Relaxed point defects in CaAlSi (P-6m2)

Each is one defect in a periodic cell, named by the atoms that it adds and removes. Nearby atoms may have rearranged, and its site needn't be the most stable one. Unless it was free, the lattice is the bulk crystal's, which may come from another functional.

One Ca vacancy (Al16Ca15Si16), relaxed in r2SCAN:
47
Lattice="8.3853 7.2619 0 0 -7.2619 8.7916 16.7707 -14.5238 17.5832" pbc="T T T"
Si 8.385 4.817 2.283
Ca 2.045 -3.615 4.394
Ca 4.193 -0.02 4.396
Ca 8.385 -0.024 4.524
Al 4.191 -4.807 6.486
Si 8.385 -2.445 6.508
Si 10.477 1.222 6.508
Si 4.269 -2.361 6.577
Al 6.419 -1.131 7.267
Al 10.351 -1.131 7.267
Ca 4.298 -7.147 8.792
Ca 6.25 -3.769 8.792
Ca 10.521 -3.769 8.792
Al 1.966 -8.393 10.316
Al 8.385 -4.864 10.798
Al 6.29 -8.502 10.926
Al 10.481 -8.502 10.926
Si 6.288 -6.067 11.041
Si 10.483 -6.067 11.041
Si 16.771 -2.493 10.995
Si 12.502 -2.361 11.006
Al 12.58 -4.807 11.097
Ca 6.34 -10.877 13.189
Ca 10.43 -10.877 13.189
Ca 12.578 -7.282 13.187
Al 12.58 -12.068 15.278
Si 14.673 -6.067 15.334
Si 18.868 -6.067 15.334
Si 16.771 -9.755 15.38
Si 12.502 -9.623 15.369
Al 14.675 -8.502 15.449
Al 18.866 -8.502 15.449
Al 8.385 -12.126 15.576
Ca 12.473 -14.409 17.583
Ca 14.5 -10.848 17.583
Ca 19.041 -10.848 17.583
Ca 16.771 -7.325 17.583
Al 14.805 -15.655 19.107
Al 16.771 -12.242 19.085
Si 21.04 -9.623 19.797
Si 14.679 -13.302 19.866
Si 18.863 -13.302 19.866
Al 20.962 -12.068 19.889
Ca 16.771 -14.547 21.85
Ca 14.726 -18.139 21.977
Si 23.064 -13.302 24.092
Al 16.771 -19.504 24.873

One Al vacancy (Al15Ca16Si16), relaxed in r2SCAN:
47
Lattice="8.3853 7.2619 0 0 -7.2619 8.7916 16.7707 -14.5238 17.5832" pbc="T T T"
Al 2.133 -1.195 2.198
Si 8.385 4.858 2.198
Ca 4.18 -0.011 4.369
Ca 10.506 3.625 4.372
Al 4.193 -4.85 6.594
Si 4.193 -2.428 6.594
Si 8.385 -2.445 6.569
Al 6.293 -1.227 6.576
Al 10.477 -1.227 6.576
Si 10.477 1.198 6.631
Ca 4.18 -7.273 8.819
Ca 8.385 -7.296 8.835
Ca 6.265 -3.636 8.815
Ca 10.506 -3.636 8.815
Al 6.334 -8.479 10.989
Al 10.437 -8.479 10.989
Si 6.276 -6.039 10.989
Si 10.495 -6.039 10.989
Al 12.628 -4.899 10.989
Al 8.385 -4.839 10.989
Si 12.605 -2.458 10.989
Si 16.771 -2.495 10.989
Ca 8.385 -7.296 13.144
Ca 14.75 -3.688 13.11
Ca 18.791 -3.688 13.11
Ca 12.59 -7.273 13.16
Si 14.679 -6.064 15.348
Si 18.863 -6.064 15.348
Al 12.578 -12.112 15.385
Si 12.578 -9.69 15.385
Si 16.771 -9.707 15.41
Al 14.679 -8.489 15.403
Al 18.863 -8.489 15.403
Al 8.385 -12.122 15.559
Ca 12.59 -14.535 17.61
Ca 16.771 -14.466 17.661
Ca 14.75 -10.95 17.66
Ca 18.791 -10.95 17.66
Al 14.638 -15.719 19.781
Si 14.755 -13.303 19.781
Si 18.786 -13.303 19.781
Al 20.914 -12.161 19.781
Si 20.936 -9.72 19.781
Ca 16.771 -14.466 21.901
Ca 23.036 -10.898 21.955
Al 16.771 -19.384 24.003
Si 23.064 -13.326 24.214

One Si vacancy (Al16Ca16Si15), relaxed in r2SCAN:
47
Lattice="8.3853 7.2619 0 0 -7.2619 8.7916 16.7707 -14.5238 17.5832" pbc="T T T"
Al 2.096 -0.99 2.198
Si 8.419 4.847 2.198
Ca 10.482 3.693 4.319
Ca 4.216 0.005 4.397
Al 4.192 -4.832 6.499
Si 4.19 -2.412 6.595
Si 8.388 -2.412 6.593
Al 6.289 -1.216 6.594
Al 10.482 -1.191 6.596
Si 10.482 1.227 6.582
Ca 4.216 -7.257 8.791
Ca 8.379 -7.266 8.826
Ca 6.213 -3.655 8.85
Ca 10.482 -3.569 8.869
Al 6.278 -8.454 10.989
Al 10.482 -8.471 10.989
Si 6.198 -6.014 10.989
Si 10.482 -6.036 10.989
Al 8.342 -4.853 10.989
Al 12.622 -4.853 10.989
Si 12.544 -2.415 10.989
Si 16.761 -2.448 10.989
Ca 14.751 -3.655 13.129
Ca 10.482 -10.857 13.212
Ca 8.379 -7.266 13.153
Ca 12.584 -7.266 13.153
Ca 16.748 -7.257 13.188
Si 12.575 -9.674 15.384
Si 16.774 -9.674 15.386
Al 14.674 -8.478 15.385
Al 18.867 -8.453 15.383
Si 14.674 -6.048 15.385
Si 18.867 -6.035 15.397
Al 8.386 -12.094 15.48
Al 12.577 -12.094 15.48
Ca 12.584 -14.528 17.618
Ca 16.748 -14.519 17.582
Ca 14.751 -10.917 17.642
Ca 18.867 -10.857 17.558
Al 14.686 -15.715 19.781
Si 14.765 -13.275 19.781
Al 17.031 -12.207 19.781
Al 20.703 -12.207 19.781
Si 20.973 -9.71 19.781
Ca 22.983 -10.917 21.92
Al 16.772 -19.355 24.082
Si 23.06 -13.31 24.177
